Relaxed point defects in YSi2 (P6/mmm)

Each is one defect in a periodic cell, named by the atoms that it adds and removes. Nearby atoms may have rearranged, and its site needn't be the most stable one. Unless it was free, the lattice is the bulk crystal's, which may come from another functional.

Zn in place of one Y atom (Si32Y15Zn), relaxed in r2SCAN:
48
Lattice="-6.0985 3.521 -8.0045 2.0328 -10.5629 0 4.0657 -21.1258 16.009" pbc="T T T"
Si -4.073 -4.725 -6.108
Si -4.078 -2.379 -5.979
Y -2.033 -3.521 -4.002
Y -4.066 -0.001 -4.002
Si -2.012 -12.884 -2.025
Si -2.049 -8.206 -2.014
Si -2.024 -5.851 -2.027
Si -4.055 -4.678 -2.027
Si -0.026 -9.374 -1.947
Si -2.01 -1.152 -1.897
Y -2.09 -10.559 0
Y -0.032 -6.995 0
Y -2.044 -3.54 0
Zn 0 0 0
Si 2.04 -12.88 1.897
Si 0.023 -11.715 1.897
Si -0.026 -9.374 1.947
Si 0.009 -16.414 2.027
Si -2.022 -15.241 2.027
Si -2.012 -12.884 2.025
Si -2.049 -8.206 2.014
Si 0.012 -4.663 2.025
Y 0 -14.084 4.002
Y -2.033 -10.564 4.002
Y 2.033 -10.563 3.989
Y 0 -7.041 4.002
Si -0.012 -23.504 5.979
Si 2.049 -19.962 5.991
Si 2.012 -15.284 5.979
Si 2.022 -12.927 5.977
Si -0.009 -11.754 5.977
Si 0.026 -18.793 6.057
Si -0.023 -16.453 6.108
Si -2.04 -15.288 6.108
Y 0.032 -21.173 8.004
Y 2.09 -17.609 8.004
Y 0.011 -14.065 8.004
Y 2.033 -10.563 8.004
Si 2.01 -27.016 9.901
Si 4.055 -23.489 10.032
Si 2.024 -22.317 10.032
Si 2.049 -19.962 10.018
Si 0.026 -18.793 9.952
Si 2.012 -15.284 10.03
Y 4.066 -21.126 12.02
Y 2.033 -17.604 12.007
Si 4.078 -25.789 13.984
Si 4.073 -23.442 14.112

Zn in place of one Si atom (Si31Y16Zn), relaxed in r2SCAN:
48
Lattice="-6.0985 3.521 -8.0045 2.0328 -10.5629 0 4.0657 -21.1258 16.009" pbc="T T T"
Zn -4.063 -4.696 -6.003
Si -4.037 -2.348 -6.003
Y -4.05 -0.014 -3.991
Si -4.078 -4.688 -2.074
Si -2.031 -12.901 -1.995
Si -0.007 -9.395 -2.008
Si -2.026 -8.211 -1.997
Si -2.045 -5.861 -2.021
Si -2.015 -1.184 -2.001
Y -2.013 -10.57 -0.011
Y -4.067 -7.018 -0.017
Y -0.052 -7.012 -0.038
Y -2.054 -3.532 -0.017
Y -0.006 -0.064 -0.027
Si -0.041 -16.407 2.001
Si -2.059 -15.243 2.001
Si 2.028 -12.97 2.001
Si -2.07 -12.89 2.001
Si 0.013 -11.778 2.001
Si 0.015 -9.414 2.001
Si -1.984 -8.186 2.001
Si -0.001 -4.752 2.001
Y -2.034 -17.581 4.019
Y 1.981 -17.575 4.04
Y -0.021 -14.095 4.019
Y -2.013 -10.57 4.013
Y 2.027 -10.627 4.03
Si 0.002 -23.464 5.997
Si 2.026 -19.958 6.01
Si 0.006 -18.774 5.999
Si -0.012 -16.424 6.023
Si 2.032 -15.265 5.999
Si 2.042 -12.916 6.003
Si 0.018 -11.747 6.003
Si -2.045 -15.251 6.076
Y 0.016 -21.14 7.993
Y 2.019 -17.597 7.991
Y 0.053 -14.047 7.977
Si 2.033 -26.994 10.006
Si 4.115 -23.439 10.006
Si 2.075 -22.29 10.006
Si 1.997 -19.93 10.006
Si -0.038 -18.787 10.006
Si 2.021 -15.221 10.006
Y 4.052 -28.16 12.021
Y 2.085 -24.61 12.034
Si 4.065 -25.828 14.012
Si 4.075 -23.478 14.008
